Relaxed structures: Imm2 Cu2SnTe3(010) on I4/mmm BaO2(110)

5 cells of Cu2SnTe3(010) on 7 of BaO2(110), with [20-1] along [1-13]; the film is strained by +1.2% and −3.8% in the plane and +1.0% along its normal. The learned potential PET-MAD placed the film on the substrate, for up to three pairs of terminations. DFT then relaxed up to 6 Å on each side of the interface, with the rest of the substrate held and the rest of the film rigid, and the same atoms of each slab alone.

The interface (49 Ba, 20 Cu, 98 O, 10 Sn and 30 Te atoms), relaxed in r2SCAN+rVV10:
207
Lattice="-9.6887 4.2127 0 -1.2749 -12.6382 0 0 0 44.8" pbc="T T F"
O -3.367 -10.991 7.184
O -4.532 -10.077 7.186
Ba -6.628 -8.429 7.177
Ba -2.294 -8.429 7.177
O -8.721 -6.778 7.184
O -4.386 -6.778 7.184
O -9.886 -5.864 7.186
O -5.551 -5.864 7.186
O -1.217 -5.864 7.186
Ba -7.648 -4.216 7.177
Ba -3.314 -4.216 7.177
O -9.741 -2.565 7.184
O -5.406 -2.565 7.184
O -1.072 -2.565 7.184
O -6.571 -1.651 7.186
O -2.237 -1.651 7.186
Ba -8.668 -0.004 7.177
Ba -4.334 -0.003 7.177
O -6.426 1.648 7.184
O -7.591 2.562 7.186
Ba -9.688 4.209 7.177
O -1.858 -12.18 9.794
Ba -3.952 -10.536 9.821
O -6.045 -8.884 9.788
O -1.711 -8.884 9.788
O -7.213 -7.967 9.794
O -2.878 -7.967 9.794
Ba -9.307 -6.323 9.821
Ba -4.972 -6.323 9.821
Ba -0.638 -6.323 9.821
O -7.065 -4.671 9.788
O -2.731 -4.671 9.788
O -8.232 -3.755 9.794
O -3.898 -3.755 9.794
Ba -5.992 -2.11 9.821
Ba -1.658 -2.11 9.821
O -8.085 -0.458 9.788
O -3.75 -0.458 9.788
O -9.252 0.458 9.794
O -4.918 0.458 9.794
Ba -7.012 2.102 9.821
O -9.105 3.755 9.788
O -3.367 -10.992 12.505
O -4.537 -10.071 12.505
Ba -6.629 -8.425 12.505
Ba -2.295 -8.425 12.505
O -8.721 -6.78 12.505
O -4.386 -6.78 12.505
O -9.892 -5.859 12.505
O -5.557 -5.859 12.505
O -1.223 -5.859 12.505
Ba -7.649 -4.213 12.505
Ba -3.315 -4.213 12.505
O -9.741 -2.567 12.505
O -5.406 -2.567 12.505
O -1.072 -2.567 12.505
O -6.577 -1.646 12.505
O -2.243 -1.646 12.505
Ba -8.669 0 12.505
Ba -4.334 0 12.505
Ba 0 0 12.505
O -6.426 1.646 12.505
O -7.597 2.567 12.505
O -1.86 -12.178 15.185
Ba -3.952 -10.532 15.185
O -6.044 -8.886 15.185
O -1.709 -8.886 15.185
O -7.215 -7.965 15.185
O -2.88 -7.965 15.185
Ba -9.306 -6.319 15.185
Ba -4.972 -6.319 15.185
Ba -0.638 -6.319 15.185
O -7.064 -4.673 15.185
O -2.729 -4.673 15.185
O -8.235 -3.752 15.185
O -3.9 -3.752 15.185
Ba -5.992 -2.106 15.185
Ba -1.657 -2.106 15.185
O -8.083 -0.461 15.185
O -3.749 -0.461 15.185
O -9.254 0.461 15.185
O -4.92 0.461 15.185
Ba -7.011 2.106 15.185
O -9.103 3.752 15.185
O -3.367 -10.992 17.865
O -4.537 -10.071 17.865
Ba -6.629 -8.425 17.865
Ba -2.295 -8.425 17.865
O -8.721 -6.78 17.865
O -4.386 -6.78 17.865
O -9.892 -5.859 17.865
O -5.557 -5.859 17.865
O -1.223 -5.859 17.865
Ba -7.649 -4.213 17.865
Ba -3.315 -4.213 17.865
O -9.741 -2.567 17.865
O -5.406 -2.567 17.865
O -1.072 -2.567 17.865
O -6.577 -1.646 17.865
O -2.243 -1.646 17.865
Ba -8.669 0 17.865
Ba -4.334 0 17.865
Ba 0 0 17.865
O -6.426 1.646 17.865
O -7.597 2.567 17.865
Ba -3.953 -10.532 20.536
O -7.21 -7.974 20.549
O -2.87 -7.966 20.544
Ba -9.316 -6.33 20.526
Ba -4.971 -6.314 20.537
Ba -10.308 -2.114 20.543
Ba -5.979 -2.107 20.471
O -1.856 -12.193 20.567
O -6.048 -8.891 20.553
O -1.708 -8.881 20.555
O -7.06 -4.658 20.572
O -2.741 -4.655 20.606
O -8.231 -3.758 20.564
Ba -1.649 -2.115 20.574
O -8.067 -0.479 20.627
O -3.757 -0.467 20.594
O -9.226 0.441 20.615
O -4.91 0.46 20.569
Ba -7.008 2.101 20.57
O -9.107 3.741 20.576
O -3.909 -3.745 20.662
O -6.49 -1.747 22.998
O -3.364 -10.982 23.134
O -8.723 -6.788 23.076
O -4.373 -6.771 23.081
O -1.171 -5.877 23.107
O -2.286 -1.718 23.142
O -4.524 -10.07 23.191
Ba -2.3 -8.465 23.192
Ba -10.951 -8.402 23.234
Ba -6.611 -8.405 23.197
O -9.881 -5.873 23.17
O -5.513 -5.84 23.169
Ba -7.676 -4.312 23.215
O -1.076 -2.563 23.227
O -6.426 1.62 23.183
Ba -3.252 -4.294 23.3
O -9.738 -2.59 23.266
Ba -8.676 0.025 23.297
Ba -4.283 0.069 23.251
O -7.565 2.549 23.255
O -5.505 -2.552 23.718
Te -5.943 -2.056 25.914
Te -10.102 -2.691 26.143
Te -8.733 -8.906 26.205
Te -1.915 -1.204 26.219
Te -4.583 -7.932 26.285
Cu -7.814 -3.416 26.918
Cu -3.767 -2.747 26.929
Cu -6.409 -9.523 26.978
Cu -2.214 -8.483 26.966
Cu -9.336 2.266 26.994
Sn -9.08 -7.534 28.601
Sn -6.443 -1.008 28.561
Sn -2.278 0.077 28.647
Te -1.856 -10.291 28.685
Sn -5 -6.642 28.691
Sn -0.865 -5.858 28.68
Te -7.462 -5.195 28.678
Te -4.805 1.366 28.734
Te -3.319 -4.383 28.76
Te -8.846 0.593 28.781
Cu -6.374 -9.894 30.881
Cu -2.246 -9.036 30.893
Cu -7.795 -3.969 30.905
Cu -3.664 -3.088 30.942
Cu -9.205 1.95 30.924
Te -8.704 -8.895 31.005
Te -4.6 -8.094 31.024
Te -10.152 -3.039 31.044
Te -1.867 -1.318 31.017
Te -6.021 -2.176 31.052
Te -1.807 -10.605 32.858
Te -7.365 -5.55 32.858
Te -3.234 -4.707 32.858
Te -8.793 0.348 32.858
Te -4.662 1.191 32.858
Cu -9.144 -7.338 32.98
Cu -5.014 -6.496 32.98
Cu -0.883 -5.653 32.98
Cu -6.442 -0.598 32.98
Cu -2.311 0.245 32.98
Sn -6.336 -10.058 35.244
Sn -2.205 -9.215 35.244
Te -8.8 -8.632 35.165
Te -4.669 -7.79 35.165
Sn -7.763 -4.16 35.244
Sn -3.633 -3.317 35.244
Te -10.228 -2.734 35.165
Te -6.097 -1.892 35.165
Te -1.967 -1.049 35.165
Sn -9.191 1.738 35.244
Cu -9.232 -6.882 36.913
Cu -5.101 -6.04 36.913
Cu -0.971 -5.197 36.913
Cu -6.529 -0.142 36.913
Cu -2.398 0.7 36.913
Te -1.829 -10.416 37.682
Te -7.387 -5.361 37.682
Te -3.257 -4.518 37.682
Te -8.815 0.537 37.682
Te -4.684 1.379 37.682

The strained slab of Imm2 Cu2SnTe3(010) alone (20 Cu, 10 Sn and 30 Te atoms), relaxed in r2SCAN+rVV10:
60
Lattice="-9.6887 4.2127 0 -1.2749 -12.6382 0 0 0 25.6" pbc="T T F"
Te -8.687 -8.801 7.082
Te -4.556 -7.958 7.082
Te -10.115 -2.903 7.082
Te -5.984 -2.061 7.082
Te -1.854 -1.218 7.083
Cu -6.402 -9.461 7.861
Cu -2.271 -8.619 7.861
Cu -7.829 -3.563 7.861
Cu -3.699 -2.72 7.861
Cu -9.257 2.335 7.861
Sn -9.075 -7.569 9.503
Sn -4.944 -6.727 9.503
Sn -0.814 -5.884 9.503
Sn -6.372 -0.829 9.503
Sn -2.241 0.014 9.503
Te -1.85 -10.353 9.609
Te -7.408 -5.298 9.609
Te -3.277 -4.455 9.609
Te -8.836 0.6 9.609
Te -4.705 1.443 9.609
Cu -6.33 -9.908 11.792
Cu -2.199 -9.065 11.792
Cu -7.757 -4.01 11.792
Cu -3.627 -3.167 11.792
Cu -9.185 1.888 11.792
Te -8.68 -8.963 11.88
Te -4.55 -8.12 11.88
Te -10.108 -3.065 11.88
Te -5.978 -2.222 11.88
Te -1.847 -1.38 11.88
Te -1.765 -10.659 13.727
Te -7.324 -5.604 13.727
Te -3.193 -4.761 13.727
Te -8.751 0.294 13.727
Te -4.621 1.136 13.727
Cu -9.103 -7.393 13.849
Cu -4.973 -6.55 13.849
Cu -0.842 -5.708 13.849
Cu -6.401 -0.653 13.849
Cu -2.27 0.19 13.849
Te -8.759 -8.687 16.034
Te -4.628 -7.844 16.034
Te -10.187 -2.789 16.034
Te -6.056 -1.946 16.034
Te -1.926 -1.104 16.034
Sn -6.295 -10.112 16.113
Sn -2.164 -9.27 16.113
Sn -7.722 -4.214 16.113
Sn -3.592 -3.372 16.113
Sn -9.15 1.683 16.113
Cu -9.191 -6.937 17.782
Cu -5.06 -6.094 17.782
Cu -0.93 -5.252 17.782
Cu -6.488 -0.196 17.782
Cu -2.357 0.646 17.782
Te -1.788 -10.471 18.552
Te -7.346 -5.415 18.552
Te -3.216 -4.573 18.552
Te -8.774 0.482 18.552
Te -4.643 1.325 18.552
